Relaxed surfaces of HfTe3 (P21/m)

Miller indices refer to the conventional cell with roughly a = 5.9 Å, b = 4.0 Å, c = 10.4 Å, beta = 97.8°. A slab's termination, or an adsorbate's site, needn't be the most stable one. Unless it was free, the lattice is the bulk crystal's, which may come from another functional.

A (001) slab (2 Hf and 6 Te atoms), relaxed in RPBE:
8
Lattice="3.8468 0 0 0 5.8939 0 0 0 21.7646" pbc="T T F"
Te 2.885 0.748 7.42
Te 2.885 3.615 7.42
Hf 0.962 2.182 9.149
Te 0.962 5.131 10.348
Te 2.885 2.184 11.417
Hf 2.885 5.132 12.616
Te 0.962 0.673 14.345
Te 0.962 3.699 14.345

A (001) slab with O added as an adsorbate (4 Hf, 1 O and 12 Te atoms), relaxed in RPBE with the first 8 atoms held:
17
Lattice="3.8468 5.8939 0 -3.8468 5.8939 0 0 0 21.7646" pbc="T T F"
Te -0.962 3.615 6.17
Te -0.962 6.642 6.17
Te 2.885 6.642 6.17
Te -0.962 9.509 6.17
Hf 0.962 2.182 7.899
Hf 0.962 8.076 7.899
Te -2.885 5.131 9.098
Te 0.962 5.131 9.098
Te -0.966 8.128 10.116
Te -0.956 2.114 10.172
Hf 2.895 5.091 11.336
Hf -0.951 5.119 11.416
O -0.767 6.412 12.791
Te 1.025 3.671 13.112
Te 0.967 9.622 13.137
Te 1.367 6.565 13.494
Te 0.429 0.671 13.629

A (001) slab with O added as an adsorbate (4 Hf, 1 O and 12 Te atoms), relaxed in RPBE with the first 8 atoms held:
17
Lattice="3.8468 5.8939 0 -3.8468 5.8939 0 0 0 21.7646" pbc="T T F"
Te -0.962 3.615 6.17
Te -0.962 6.642 6.17
Te 2.885 6.642 6.17
Te -0.962 9.509 6.17
Hf 0.962 2.182 7.899
Hf 0.962 8.076 7.899
Te -2.885 5.131 9.098
Te 0.962 5.131 9.098
Te -0.962 8.13 10.112
Te -0.962 2.106 10.174
Hf 2.885 5.088 11.327
Hf -0.962 5.116 11.434
O -0.962 6.4 12.794
Te 0.999 3.708 13.134
Te 0.925 9.602 13.134
Te -3.375 6.58 13.574
Te 1.452 6.58 13.574

A (001) slab (4 Hf and 12 Te atoms), relaxed in RPBE with the first 8 atoms held:
16
Lattice="3.8468 5.8939 0 -3.8468 5.8939 0 0 0 21.7646" pbc="T T F"
Te -0.962 3.615 6.17
Te -0.962 6.642 6.17
Te 2.885 6.642 6.17
Te -0.962 9.509 6.17
Hf 0.962 2.182 7.899
Hf 0.962 8.076 7.899
Te -2.885 5.131 9.098
Te 0.962 5.131 9.098
Te -0.964 2.187 10.164
Te -0.964 8.08 10.164
Hf -0.96 5.133 11.361
Hf 2.888 5.133 11.362
Te 0.97 3.692 13.099
Te -2.891 6.57 13.109
Te 0.958 6.572 13.106
Te 0.969 9.587 13.104
